Relaxed structures from a DFT study of the Σ53 (720)[001] symmetric tilt grain boundary in fcc Cu

They can include metastable forms and reference structures, such as a clean host or a free molecule. Learned potentials proposed many of the starting structures, and made any amorphous part.

One form of the boundary (Cu96), relaxed in r2SCAN:
96
Lattice="3.5757 0 0 -1.7878 13.0156 0 0 0 24.1314" pbc="T T T"
Cu 0 9.031 0.053
Cu 1.788 1.751 0.22
Cu 1.788 7.343 0.509
Cu 0 0 0.732
Cu 0 5.672 0.954
Cu 0 11.264 1.243
Cu 1.788 3.984 1.41
Cu 1.788 9.525 1.766
Cu 0 2.248 1.903
Cu 0 7.821 2.281
Cu 1.788 0.482 2.417
Cu 1.788 6.159 2.728
Cu 1.788 11.747 2.936
Cu 0 4.488 3.158
Cu 0 10.034 3.459
Cu 1.788 2.751 3.571
Cu 1.788 8.294 4.017
Cu 0 0.934 4.07
Cu 0 6.639 4.587
Cu 0 12.237 4.651
Cu 1.788 5.013 4.916
Cu 0 3.168 5.242
Cu 1.788 10.55 5.191
Cu 1.788 1.397 5.618
Cu 0 8.82 5.612
Cu 1.788 3.537 6.765
Cu 0 5.34 6.765
Cu 1.788 7.215 6.765
Cu 0 11.047 6.765
Cu 1.788 12.863 6.765
Cu 1.788 1.397 7.911
Cu 0 8.82 7.917
Cu 0 3.168 8.287
Cu 1.788 10.55 8.338
Cu 1.788 5.013 8.614
Cu 0 6.639 8.943
Cu 0 12.237 8.878
Cu 0 0.934 9.459
Cu 1.788 8.294 9.512
Cu 1.788 2.751 9.958
Cu 0 10.034 10.07
Cu 0 4.488 10.371
Cu 1.788 11.747 10.593
Cu 1.788 6.159 10.801
Cu 1.788 0.482 11.112
Cu 0 7.821 11.248
Cu 0 2.248 11.626
Cu 1.788 9.525 11.763
Cu 1.788 3.984 12.119
Cu 0 11.264 12.286
Cu 0 5.672 12.575
Cu 0 0 12.797
Cu 1.788 7.343 13.02
Cu 1.788 1.751 13.309
Cu 0 9.031 13.476
Cu 0 3.491 13.832
Cu 1.788 10.767 13.969
Cu 1.788 5.195 14.347
Cu 0 12.534 14.483
Cu 0 6.857 14.794
Cu 0 1.269 15.002
Cu 1.788 8.528 15.224
Cu 1.788 2.982 15.525
Cu 0 10.265 15.636
Cu 0 4.722 16.083
Cu 1.788 12.081 16.136
Cu 1.788 0.778 16.716
Cu 1.788 6.376 16.652
Cu 0 8.002 16.981
Cu 0 2.465 17.257
Cu 1.788 9.847 17.308
Cu 1.788 4.196 17.677
Cu 0 11.619 17.683
Cu 0 0.153 18.83
Cu 1.788 1.968 18.83
Cu 0 5.801 18.83
Cu 1.788 7.676 18.83
Cu 0 9.479 18.83
Cu 1.788 4.196 19.983
Cu 0 11.619 19.977
Cu 0 2.465 20.403
Cu 1.788 9.847 20.353
Cu 0 8.002 20.679
Cu 1.788 0.778 20.944
Cu 1.788 6.376 21.008
Cu 1.788 12.081 21.524
Cu 0 4.722 21.578
Cu 0 10.265 22.024
Cu 1.788 2.982 22.136
Cu 1.788 8.528 22.437
Cu 0 1.269 22.658
Cu 0 6.857 22.867
Cu 0 12.534 23.178
Cu 1.788 5.195 23.314
Cu 1.788 10.767 23.692
Cu 0 3.491 23.829

One form of the boundary (Cu194), relaxed in r2SCAN:
194
Lattice="7.1513 0 0 -1.7878 13.0156 0 0 0 24.3053" pbc="T T T"
Cu 2.681 2.973 0.302
Cu 6.257 2.972 0.333
Cu -0.894 8.689 0.461
Cu 2.68 8.688 0.475
Cu 0.879 1.273 0.825
Cu 4.482 1.271 0.82
Cu 0.894 6.932 0.989
Cu 4.467 6.931 0.989
Cu 0.895 12.611 1.255
Cu 4.466 12.625 1.265
Cu 2.682 5.192 1.509
Cu 6.255 5.202 1.488
Cu -0.892 10.93 1.696
Cu 2.677 10.928 1.685
Cu 0.908 3.488 2.016
Cu 4.452 3.489 2.017
Cu 0.888 9.194 2.133
Cu 4.472 9.189 2.127
Cu 2.68 1.74 2.507
Cu 6.254 1.744 2.623
Cu -0.897 7.387 2.657
Cu 2.68 7.394 2.653
Cu 0.908 0.06 3.109
Cu 4.452 0.059 3.108
Cu 0.904 5.698 3.236
Cu 4.456 5.704 3.243
Cu 0.893 11.439 3.446
Cu 4.466 11.416 3.41
Cu 6.255 4.062 3.663
Cu 2.68 4.048 3.802
Cu -0.896 9.622 3.813
Cu 2.678 9.626 3.806
Cu 1.003 2.255 4.161
Cu 4.354 2.252 4.161
Cu 0.894 7.868 4.214
Cu 4.464 7.885 4.213
Cu 6.255 0.343 4.998
Cu 2.676 0.582 5.173
Cu 2.683 6.321 5.349
Cu 0.893 10.015 5.348
Cu 4.463 10.058 5.343
Cu -0.85 11.777 5.341
Cu 2.63 11.78 5.341
Cu 0.835 4.52 5.394
Cu 4.522 4.513 5.393
Cu 6.249 6.397 5.389
Cu 6.254 2.605 5.554
Cu 1.251 2.303 6.526
Cu 4.105 2.299 6.526
Cu 0.905 7.933 6.518
Cu 4.453 7.95 6.512
Cu -0.901 9.697 6.892
Cu 2.684 9.708 6.9
Cu 2.68 4.214 6.999
Cu 6.255 4.269 7.148
Cu 0.891 11.521 7.215
Cu 4.468 11.565 7.186
Cu 0.918 5.813 7.538
Cu 4.443 5.82 7.528
Cu 0.915 0.157 7.563
Cu 4.444 0.154 7.564
Cu 6.255 1.869 8.017
Cu -0.898 7.489 8.079
Cu 2.681 7.511 8.105
Cu 2.68 1.824 8.341
Cu 0.888 9.3 8.577
Cu 4.472 9.301 8.575
Cu 0.91 3.58 8.712
Cu 4.45 3.581 8.709
Cu -0.905 11.033 8.978
Cu 2.69 11.032 8.985
Cu 2.682 5.311 9.265
Cu 6.256 5.334 9.302
Cu 0.894 12.677 9.436
Cu 4.468 12.721 9.383
Cu 0.894 7.058 9.766
Cu 4.468 7.057 9.765
Cu 0.85 1.357 9.889
Cu 4.511 1.356 9.889
Cu -0.896 8.807 10.261
Cu 2.682 8.813 10.26
Cu 6.257 3.075 10.382
Cu 2.681 3.087 10.45
Cu 0.887 10.532 10.745
Cu 4.475 10.54 10.741
Cu 0.896 4.818 10.945
Cu 4.467 4.819 10.944
Cu -0.901 12.218 11.193
Cu 2.689 12.217 11.199
Cu -0.894 6.577 11.461
Cu 2.682 6.573 11.455
Cu 2.68 0.881 11.635
Cu 6.259 0.875 11.653
Cu 0.896 8.315 11.954
Cu 4.468 8.316 11.955
Cu 0.883 2.579 12.116
Cu 4.481 2.581 12.112
Cu -0.893 10.044 12.486
Cu 2.683 10.043 12.455
Cu 2.684 4.328 12.627
Cu 6.257 4.326 12.614
Cu 0.882 11.744 12.972
Cu 4.484 11.742 12.978
Cu 0.897 6.085 13.141
Cu 4.469 6.084 13.142
Cu 0.898 0.391 13.418
Cu 4.468 0.405 13.407
Cu -0.892 7.813 13.641
Cu 2.682 7.824 13.662
Cu 2.686 2.088 13.837
Cu 6.255 2.086 13.848
Cu 0.912 9.527 14.17
Cu 4.455 9.528 14.169
Cu 0.892 3.827 14.28
Cu 4.475 3.822 14.285
Cu 2.683 11.276 14.66
Cu 2.684 5.621 14.805
Cu 6.26 5.629 14.809
Cu -0.891 11.271 14.776
Cu 0.912 12.957 15.261
Cu 4.456 12.956 15.261
Cu 0.907 7.312 15.395
Cu 4.46 7.318 15.388
Cu 0.897 1.6 15.562
Cu 4.471 1.576 15.599
Cu -0.891 8.954 15.816
Cu 2.686 3.39 15.959
Cu 6.259 3.394 15.966
Cu 2.684 8.967 15.954
Cu 1.009 10.763 16.314
Cu 4.36 10.761 16.314
Cu 0.9 5.131 16.366
Cu 4.47 5.147 16.366
Cu -0.892 12.673 17.151
Cu 2.687 12.434 17.326
Cu 2.733 1.236 17.494
Cu 6.213 1.239 17.494
Cu 0.9 2.957 17.495
Cu 4.47 3 17.501
Cu -0.885 6.618 17.541
Cu 2.681 6.695 17.501
Cu 0.841 8.503 17.546
Cu 4.529 8.496 17.546
Cu -0.891 10.411 17.707
Cu 0.91 5.065 18.665
Cu 4.458 5.082 18.671
Cu 1.258 10.717 18.678
Cu 4.112 10.713 18.679
Cu 6.265 3.318 19.045
Cu 2.68 3.307 19.052
Cu 2.684 8.801 19.152
Cu 0.895 1.451 19.339
Cu -0.892 8.747 19.301
Cu 4.473 1.495 19.368
Cu 0.921 7.195 19.681
Cu 4.446 7.202 19.69
Cu 0.919 12.861 19.716
Cu 4.448 12.859 19.716
Cu 6.261 5.527 20.232
Cu -0.891 11.147 20.17
Cu 2.682 5.504 20.258
Cu 2.684 11.192 20.494
Cu 0.892 3.715 20.728
Cu 4.475 3.716 20.729
Cu 0.913 9.434 20.862
Cu 4.454 9.436 20.864
Cu 2.674 1.983 21.137
Cu 6.268 1.983 21.131
Cu 2.681 7.705 21.418
Cu 0.896 0.295 21.536
Cu -0.892 7.682 21.454
Cu 4.47 0.339 21.589
Cu 0.895 5.958 21.918
Cu 4.47 5.957 21.918
Cu 0.852 11.659 22.041
Cu 4.514 11.659 22.041
Cu 2.681 4.202 22.413
Cu 6.26 4.208 22.413
Cu -0.893 9.94 22.534
Cu 2.683 9.928 22.603
Cu 0.889 2.476 22.893
Cu 4.476 2.484 22.897
Cu 0.896 8.197 23.097
Cu 4.468 8.197 23.098
Cu 6.264 0.798 23.346
Cu 2.675 0.798 23.351
Cu 2.681 6.442 23.608
Cu 6.258 6.439 23.614
Cu -0.896 12.141 23.806
Cu 2.683 12.135 23.787
Cu 0.896 4.7 24.107
Cu 4.467 4.701 24.107
Cu 0.882 10.434 24.264
Cu 4.48 10.437 24.269

One form of the boundary (Cu196), relaxed in r2SCAN:
196
Lattice="7.1513 0 0 1.7878 13.0156 0 0 0 24.5329" pbc="T T T"
Cu 4.473 11.836 0.029
Cu 8.043 11.835 0.036
Cu 2.681 4.413 0.387
Cu 6.259 4.411 0.386
Cu 2.683 10.13 0.522
Cu 6.257 10.125 0.529
Cu 0.903 2.677 0.898
Cu 4.462 2.671 0.895
Cu 4.478 8.392 1.041
Cu 8.039 8.388 1.041
Cu 2.681 0.965 1.356
Cu 6.261 0.982 1.364
Cu 6.259 6.638 1.532
Cu 2.683 6.664 1.572
Cu 2.688 12.306 1.797
Cu 6.255 12.319 1.78
Cu 0.891 4.899 2.082
Cu 4.475 4.896 2.079
Cu 8.045 10.612 2.249
Cu 4.473 10.624 2.252
Cu 2.685 3.16 2.632
Cu 6.258 3.185 2.574
Cu 2.684 8.917 2.696
Cu 6.259 8.897 2.761
Cu 4.433 1.444 3.111
Cu 0.934 1.452 3.108
Cu 4.538 7.129 3.236
Cu 7.981 7.131 3.241
Cu 4.464 12.809 3.614
Cu 8.055 12.769 3.557
Cu 2.684 5.381 3.727
Cu 6.258 5.399 3.794
Cu 6.251 11.155 3.941
Cu 2.692 11.132 3.999
Cu 4.49 3.652 4.35
Cu 0.878 3.649 4.352
Cu 4.454 9.38 4.445
Cu 8.065 9.384 4.45
Cu 6.258 1.905 4.663
Cu 2.687 7.57 4.701
Cu 2.692 1.958 4.965
Cu 6.259 7.652 5.023
Cu 4.483 0.217 5.408
Cu 0.888 0.251 5.404
Cu 0.855 5.884 5.522
Cu 4.511 5.891 5.528
Cu 8.073 11.671 5.844
Cu 2.685 4.354 5.918
Cu 4.447 11.699 5.878
Cu 6.252 10.015 5.979
Cu 6.257 4.253 6.055
Cu 2.69 9.921 6.093
Cu 0.431 2.268 6.588
Cu 4.93 2.254 6.582
Cu 1.339 7.941 6.56
Cu 4.035 7.956 6.563
Cu 2.682 2.543 7.384
Cu 6.259 8.197 7.416
Cu 0.962 4.411 7.68
Cu 4.408 4.401 7.681
Cu 4.518 10.049 7.683
Cu 8.004 10.019 7.671
Cu 6.303 11.84 7.738
Cu 2.643 11.788 7.76
Cu 2.691 6.216 7.931
Cu 6.274 0.566 8.051
Cu 6.256 5.972 8.063
Cu 2.671 0.35 8.22
Cu 4.493 2.147 8.935
Cu 0.876 2.158 8.94
Cu 4.413 7.821 8.893
Cu 8.105 7.81 8.891
Cu 2.679 9.588 9.234
Cu 6.258 3.856 9.326
Cu 2.684 3.931 9.417
Cu 6.264 9.633 9.354
Cu 8.054 11.375 9.647
Cu 4.459 11.339 9.685
Cu 0.899 5.597 9.878
Cu 4.466 5.6 9.877
Cu 2.67 12.992 10.036
Cu 6.268 12.983 10.033
Cu 6.258 7.329 10.419
Cu 2.683 7.318 10.483
Cu 6.257 1.644 10.57
Cu 2.683 1.653 10.558
Cu 4.458 9.118 10.984
Cu 8.058 9.121 10.979
Cu 0.885 3.393 11.101
Cu 4.479 3.392 11.098
Cu 2.676 10.834 11.418
Cu 6.262 10.851 11.445
Cu 2.682 5.115 11.617
Cu 6.257 5.111 11.594
Cu 4.463 12.52 11.853
Cu 8.051 12.518 11.862
Cu 4.49 6.855 12.126
Cu 8.024 6.857 12.124
Cu 0.896 1.181 12.303
Cu 4.466 1.179 12.295
Cu 2.68 8.604 12.653
Cu 6.258 8.603 12.654
Cu 2.682 2.891 12.796
Cu 6.256 2.886 12.788
Cu 4.477 10.345 13.161
Cu 8.036 10.338 13.164
Cu 0.9 4.627 13.308
Cu 4.461 4.624 13.307
Cu 2.678 12.033 13.63
Cu 6.258 12.05 13.622
Cu 2.68 6.378 13.799
Cu 6.257 6.351 13.838
Cu 2.684 0.696 14.046
Cu 6.251 0.71 14.063
Cu 4.465 8.119 14.345
Cu 8.048 8.117 14.349
Cu 0.894 2.403 14.515
Cu 4.467 2.392 14.518
Cu 2.681 9.831 14.84
Cu 6.254 9.855 14.899
Cu 2.681 4.119 15.028
Cu 6.255 4.098 14.962
Cu 4.506 11.572 15.378
Cu 8.005 11.564 15.375
Cu 0.958 5.885 15.507
Cu 4.401 5.887 15.503
Cu 0.884 0.247 15.823
Cu 4.475 0.206 15.881
Cu 6.255 7.635 15.994
Cu 2.681 7.617 16.06
Cu 2.688 1.861 16.207
Cu 6.247 1.884 16.265
Cu 4.449 9.364 16.616
Cu 8.061 9.367 16.619
Cu 0.874 3.632 16.717
Cu 4.485 3.635 16.711
Cu 2.682 11.11 16.93
Cu 6.252 5.446 16.968
Cu 6.247 11.058 17.232
Cu 2.68 5.363 17.29
Cu 4.457 12.798 17.674
Cu 8.052 12.765 17.671
Cu 4.428 7.125 17.795
Cu 8.084 7.131 17.788
Cu 0.866 1.345 18.11
Cu 4.492 1.317 18.145
Cu 2.687 3.001 18.246
Cu 6.254 8.662 18.185
Cu 2.683 8.762 18.321
Cu 6.249 3.095 18.359
Cu 4.905 5.059 18.83
Cu 7.6 5.075 18.827
Cu 4.01 10.761 18.848
Cu 8.508 10.748 18.855
Cu 2.68 4.818 19.682
Cu 6.257 10.473 19.65
Cu 0.935 2.997 19.937
Cu 4.421 2.966 19.95
Cu 4.532 8.614 19.947
Cu 7.977 8.604 19.946
Cu 2.636 1.176 20.004
Cu 6.296 1.228 20.026
Cu 6.248 6.799 20.198
Cu 2.683 7.044 20.329
Cu 2.666 12.45 20.317
Cu 6.268 12.666 20.486
Cu 0.834 5.205 21.157
Cu 4.526 5.194 21.159
Cu 4.446 10.868 21.201
Cu 8.064 10.858 21.206
Cu 6.26 3.428 21.501
Cu 2.676 3.383 21.621
Cu 2.681 9.16 21.593
Cu 6.255 9.085 21.684
Cu 0.885 1.641 21.913
Cu 4.48 1.676 21.952
Cu 4.473 7.415 22.143
Cu 8.04 7.419 22.144
Cu 2.671 0.033 22.299
Cu 6.269 0.023 22.302
Cu 2.681 5.687 22.685
Cu 6.256 5.697 22.749
Cu 2.682 11.371 22.836
Cu 6.256 11.362 22.825
Cu 0.881 3.894 23.246
Cu 4.481 3.898 23.251
Cu 4.46 9.624 23.364
Cu 8.054 9.622 23.367
Cu 2.677 2.164 23.712
Cu 6.264 2.182 23.685
Cu 2.682 7.904 23.86
Cu 6.257 7.9 23.883
Cu 0.888 0.498 24.128
Cu 4.476 0.496 24.12
Cu 0.915 6.159 24.39
Cu 4.449 6.16 24.393

One form of the boundary (Cu98), relaxed in r2SCAN:
98
Lattice="3.5757 0 0 -1.7878 13.0156 0 0 0 24.7683" pbc="T T T"
Cu 0.894 10.405 0.242
Cu 2.682 3.105 0.438
Cu -0.894 8.669 0.743
Cu 0.894 1.381 0.92
Cu 0.894 6.953 1.255
Cu 0.894 12.652 1.426
Cu 2.682 5.257 1.753
Cu -0.894 10.903 1.929
Cu 0.894 3.59 2.229
Cu 0.894 9.182 2.426
Cu 2.682 1.917 2.6
Cu -0.894 7.419 2.971
Cu 0.894 0.11 3.077
Cu 0.894 5.737 3.553
Cu 0.894 11.407 3.627
Cu 2.682 4.047 4.037
Cu -0.894 9.686 4.138
Cu 0.894 2.313 4.436
Cu 0.894 7.942 4.537
Cu 2.682 0.602 4.572
Cu 0.894 4.503 5.683
Cu 2.682 6.353 5.685
Cu 0.894 10.176 5.681
Cu -0.894 12.042 5.686
Cu 2.682 0.63 6.787
Cu 0.894 7.952 6.829
Cu 0.894 2.332 6.943
Cu -0.894 9.698 7.226
Cu 2.682 4.061 7.334
Cu 0.894 11.425 7.728
Cu 0.894 5.748 7.813
Cu 0.894 0.124 8.282
Cu -0.894 7.433 8.396
Cu 2.682 1.93 8.769
Cu 0.894 9.198 8.937
Cu 0.894 3.605 9.144
Cu -0.894 10.917 9.431
Cu 2.682 5.273 9.616
Cu 0.894 12.663 9.934
Cu 0.894 6.97 10.111
Cu 0.894 1.392 10.445
Cu -0.894 8.686 10.622
Cu 2.682 3.119 10.93
Cu 0.894 10.418 11.122
Cu 0.894 4.818 11.392
Cu -0.894 12.154 11.618
Cu -0.894 6.517 11.876
Cu 2.682 0.873 12.128
Cu 0.894 8.214 12.36
Cu 0.894 2.611 12.626
Cu -0.894 9.91 12.822
Cu 2.682 4.346 13.128
Cu 0.894 11.635 13.304
Cu 0.894 6.063 13.639
Cu 0.894 0.364 13.81
Cu -0.894 7.759 14.137
Cu 2.682 2.113 14.313
Cu 0.894 9.426 14.613
Cu 0.894 3.834 14.81
Cu -0.894 11.099 14.984
Cu 2.682 5.597 15.355
Cu 0.894 12.906 15.461
Cu 0.894 7.279 15.937
Cu 0.894 1.608 16.011
Cu -0.894 8.969 16.422
Cu 2.682 3.33 16.522
Cu 0.894 10.703 16.82
Cu 0.894 5.073 16.922
Cu -0.894 12.413 16.956
Cu 2.682 0.973 18.07
Cu 0.894 2.839 18.065
Cu -0.894 6.663 18.069
Cu 0.894 8.513 18.067
Cu 0.894 5.064 19.213
Cu -0.894 12.386 19.171
Cu 0.894 10.684 19.327
Cu 2.682 3.318 19.61
Cu -0.894 8.954 19.718
Cu 0.894 1.591 20.112
Cu 0.894 7.268 20.197
Cu 0.894 12.891 20.666
Cu 2.682 5.583 20.78
Cu -0.894 11.085 21.153
Cu 0.894 3.818 21.321
Cu 0.894 9.411 21.528
Cu 2.682 2.098 21.815
Cu -0.894 7.743 22
Cu 0.894 0.352 22.318
Cu 0.894 6.046 22.496
Cu 0.894 11.624 22.829
Cu 2.682 4.33 23.006
Cu -0.894 9.896 23.314
Cu 0.894 2.597 23.506
Cu 0.894 8.197 23.776
Cu 2.682 0.862 24.002
Cu 2.682 6.499 24.26
Cu -0.894 12.143 24.513
Cu 0.894 4.801 24.744

One form of the boundary (Cu98), relaxed in r2SCAN:
98
Lattice="3.5757 0 0 -1.7878 13.0156 0 0 0 24.6799" pbc="T T T"
Cu 0.894 13.004 0.305
Cu 2.682 5.629 0.481
Cu -0.894 11.283 0.79
Cu 0.894 3.912 0.995
Cu 0.894 9.558 1.242
Cu 2.682 2.216 1.501
Cu -0.894 7.816 1.703
Cu 0.894 0.533 2.003
Cu 0.894 6.079 2.208
Cu 0.894 11.81 2.484
Cu 2.682 4.359 2.75
Cu -0.894 10.039 2.946
Cu 0.894 2.715 3.281
Cu 0.894 8.291 3.37
Cu 2.682 1.101 3.769
Cu -0.894 6.534 3.927
Cu -0.894 12.331 4.131
Cu 0.894 4.837 4.434
Cu 0.894 10.443 4.58
Cu -0.894 8.722 5.152
Cu 0.894 7.155 5.498
Cu 0.894 1.657 5.551
Cu 0.894 12.664 5.741
Cu 2.682 3.542 5.781
Cu -0.894 10.846 6.104
Cu 0.894 5.211 6.772
Cu -0.894 7.088 7.137
Cu 0.894 9.039 7.279
Cu -0.894 12.875 7.277
Cu 2.682 1.522 7.417
Cu 0.894 3.101 7.818
Cu 2.682 4.853 8.372
Cu -0.894 10.572 8.371
Cu 0.894 6.66 8.825
Cu 0.894 12.291 8.783
Cu 0.894 1.053 9.296
Cu -0.894 8.344 9.296
Cu 2.682 2.726 9.65
Cu 0.894 10.027 9.912
Cu 0.894 4.426 10.084
Cu -0.894 11.814 10.473
Cu 2.682 6.148 10.569
Cu 2.682 0.528 10.959
Cu 0.894 7.846 11.079
Cu 0.894 2.257 11.419
Cu -0.894 9.56 11.597
Cu 2.682 3.958 11.849
Cu 0.894 11.292 12.125
Cu 0.894 5.665 12.321
Cu 0.894 0.012 12.645
Cu -0.894 7.387 12.821
Cu 2.682 1.733 13.13
Cu 0.894 9.104 13.335
Cu 0.894 3.458 13.582
Cu -0.894 10.799 13.841
Cu 2.682 5.199 14.043
Cu 0.894 12.482 14.343
Cu 0.894 6.936 14.548
Cu 0.894 1.205 14.824
Cu -0.894 8.656 15.09
Cu 2.682 2.977 15.286
Cu 0.894 10.301 15.621
Cu 0.894 4.724 15.71
Cu -0.894 11.915 16.109
Cu 2.682 6.482 16.267
Cu 2.682 0.685 16.471
Cu 0.894 8.179 16.774
Cu 0.894 2.573 16.92
Cu 2.682 4.294 17.492
Cu 0.894 5.86 17.838
Cu 0.894 11.359 17.891
Cu 0.894 0.351 18.081
Cu -0.894 9.474 18.121
Cu 2.682 2.169 18.444
Cu 0.894 7.805 19.112
Cu 2.682 5.928 19.476
Cu 2.682 0.14 19.617
Cu 0.894 3.977 19.619
Cu -0.894 11.494 19.757
Cu 0.894 9.915 20.158
Cu 2.682 2.443 20.711
Cu -0.894 8.162 20.711
Cu 0.894 0.725 21.123
Cu 0.894 6.355 21.165
Cu 2.682 4.672 21.636
Cu 0.894 11.963 21.636
Cu -0.894 10.29 21.99
Cu 0.894 2.988 22.252
Cu 0.894 8.589 22.424
Cu 2.682 1.202 22.813
Cu -0.894 6.868 22.909
Cu -0.894 12.488 23.299
Cu 0.894 5.169 23.419
Cu 0.894 10.758 23.759
Cu 2.682 3.455 23.937
Cu -0.894 9.058 24.189
Cu 0.894 1.724 24.465
Cu 0.894 7.351 24.661

The cleaved cell (Cu96), relaxed in r2SCAN:
96
Lattice="3.5757 0 0 -1.7878 13.0156 0 0 0 37.1314" pbc="T T F"
Cu 1.789 3.718 6.905
Cu 0.001 11.111 7.152
Cu 0.001 5.394 7.336
Cu 1.789 12.782 7.598
Cu 1.789 7.1 7.778
Cu 1.789 1.465 8.006
Cu 0.001 8.822 8.198
Cu 0.001 3.149 8.459
Cu 1.789 10.52 8.685
Cu 1.789 4.915 8.994
Cu 0.001 12.3 9.25
Cu 0.001 6.652 9.455
Cu 0.001 1.011 9.742
Cu 1.789 8.359 9.925
Cu 1.789 2.718 10.225
Cu 0.001 10.066 10.425
Cu 0.001 4.428 10.702
Cu 1.789 11.785 10.938
Cu 1.789 6.142 11.177
Cu 1.789 0.5 11.448
Cu 0.001 7.849 11.654
Cu 0.001 2.232 11.95
Cu 1.789 9.562 12.138
Cu 1.789 3.955 12.447
Cu 0.001 11.29 12.648
Cu 0.001 5.658 12.919
Cu 0.001 0.008 13.155
Cu 1.789 7.351 13.385
Cu 1.789 1.747 13.66
Cu 0.001 9.052 13.856
Cu 0.001 3.479 14.17
Cu 1.789 10.779 14.342
Cu 1.789 5.186 14.689
Cu 0.001 12.54 14.853
Cu 0.001 6.854 15.144
Cu 0.001 1.269 15.362
Cu 1.789 8.529 15.59
Cu 1.789 2.982 15.878
Cu 0.001 10.271 16.013
Cu 0.001 4.715 16.427
Cu 1.789 12.085 16.505
Cu 1.789 6.372 16.998
Cu 1.789 0.782 17.078
Cu 0.001 7.996 17.341
Cu 0.001 2.469 17.613
Cu 1.789 9.845 17.676
Cu 1.789 4.201 18.035
Cu 0.001 11.623 18.052
Cu 0.001 0.151 19.214
Cu 1.789 1.97 19.189
Cu 0.001 5.792 19.236
Cu 1.789 7.663 19.194
Cu 0.001 9.469 19.194
Cu 1.789 4.188 20.346
Cu 0.001 11.61 20.341
Cu 1.789 9.837 20.718
Cu 0.001 2.462 20.768
Cu 0.001 7.991 21.045
Cu 1.789 0.777 21.3
Cu 1.789 6.366 21.379
Cu 0.001 4.712 21.95
Cu 1.789 12.083 21.873
Cu 0.001 10.26 22.377
Cu 1.789 2.978 22.5
Cu 1.789 8.519 22.802
Cu 0.001 1.267 23.019
Cu 0.001 6.848 23.24
Cu 0.001 12.536 23.53
Cu 1.789 5.183 23.695
Cu 1.789 10.777 24.037
Cu 0.001 3.479 24.209
Cu 0.001 9.042 24.535
Cu 1.789 1.746 24.719
Cu 1.789 7.341 25.009
Cu 0.001 0.006 25.224
Cu 0.001 5.655 25.467
Cu 0.001 11.283 25.731
Cu 1.789 3.954 25.936
Cu 1.789 9.551 26.242
Cu 0.001 2.224 26.431
Cu 0.001 7.84 26.748
Cu 1.789 0.5 26.934
Cu 1.789 6.148 27.222
Cu 1.789 11.803 27.429
Cu 0.001 4.447 27.668
Cu 0.001 10.077 27.926
Cu 1.789 2.711 28.128
Cu 1.789 8.294 28.491
Cu 0.001 0.943 28.682
Cu 0.001 6.598 28.962
Cu 0.001 12.268 29.155
Cu 1.789 4.884 29.36
Cu 1.789 10.562 29.574
Cu 0.001 3.19 29.79
Cu 0.001 8.888 30.019
Cu 1.789 1.522 30.226

The cleaved cell (Cu96), relaxed in r2SCAN:
96
Lattice="3.5757 0 0 -1.7878 13.0156 0 0 0 37.1314" pbc="T T F"
Cu 0.001 8.923 6.562
Cu 1.789 10.6 7.009
Cu 1.789 4.95 7.248
Cu 0.001 12.303 7.477
Cu 0.001 6.636 7.627
Cu 0.001 0.998 7.949
Cu 1.789 8.327 8.09
Cu 1.789 2.709 8.364
Cu 0.001 10.099 8.653
Cu 0.001 4.403 8.808
Cu 1.789 11.835 9.146
Cu 1.789 6.155 9.338
Cu 1.789 0.548 9.621
Cu 0.001 7.868 9.826
Cu 0.001 2.264 10.1
Cu 1.789 9.586 10.332
Cu 1.789 3.966 10.587
Cu 0.001 11.323 10.841
Cu 0.001 5.658 11.057
Cu 0.001 0.044 11.341
Cu 1.789 7.358 11.537
Cu 1.789 1.773 11.827
Cu 0.001 9.07 12.027
Cu 0.001 3.498 12.326
Cu 1.789 10.809 12.528
Cu 1.789 5.202 12.841
Cu 0.001 12.571 13.033
Cu 0.001 6.866 13.295
Cu 0.001 1.301 13.542
Cu 1.789 8.539 13.744
Cu 1.789 3.003 14.047
Cu 0.001 10.289 14.18
Cu 0.001 4.733 14.586
Cu 1.789 12.115 14.686
Cu 1.789 6.389 15.162
Cu 1.789 0.806 15.256
Cu 0.001 8.013 15.497
Cu 0.001 2.493 15.789
Cu 1.789 9.86 15.829
Cu 1.789 4.218 16.197
Cu 0.001 11.638 16.213
Cu 0.001 0.175 17.347
Cu 0.001 5.815 17.335
Cu 1.789 7.684 17.348
Cu 0.001 9.491 17.348
Cu 1.789 1.994 17.362
Cu 1.789 4.225 18.506
Cu 0.001 11.642 18.5
Cu 0.001 2.49 18.937
Cu 1.789 9.868 18.868
Cu 0.001 8.02 19.201
Cu 1.789 0.801 19.471
Cu 1.789 6.397 19.54
Cu 1.789 12.104 20.045
Cu 0.001 4.742 20.111
Cu 0.001 10.291 20.537
Cu 1.789 3.005 20.663
Cu 1.789 8.554 20.955
Cu 0.001 1.288 21.186
Cu 0.001 6.881 21.394
Cu 0.001 12.559 21.699
Cu 1.789 5.214 21.848
Cu 1.789 10.799 22.209
Cu 0.001 3.507 22.363
Cu 0.001 9.073 22.694
Cu 1.789 1.769 22.879
Cu 1.789 7.379 23.155
Cu 0.001 0.025 23.397
Cu 0.001 5.69 23.612
Cu 0.001 11.307 23.905
Cu 1.789 3.988 24.081
Cu 1.789 9.582 24.416
Cu 0.001 2.264 24.577
Cu 0.001 7.871 24.899
Cu 1.789 0.526 25.09
Cu 1.789 6.175 25.361
Cu 1.789 11.799 25.616
Cu 0.001 4.475 25.816
Cu 0.001 10.077 26.134
Cu 1.789 2.756 26.285
Cu 1.789 8.375 26.634
Cu 0.001 1.021 26.784
Cu 0.001 6.674 27.108
Cu 0.001 12.304 27.294
Cu 1.789 4.956 27.557
Cu 1.789 10.542 27.869
Cu 0.001 3.245 28.004
Cu 0.001 8.847 28.359
Cu 1.789 1.523 28.471
Cu 1.789 7.123 28.786
Cu 1.789 12.776 29.024
Cu 0.001 5.41 29.239
Cu 0.001 11.116 29.447
Cu 1.789 3.703 29.691
Cu 0.001 2.008 30.132
Cu 1.789 0.342 30.57
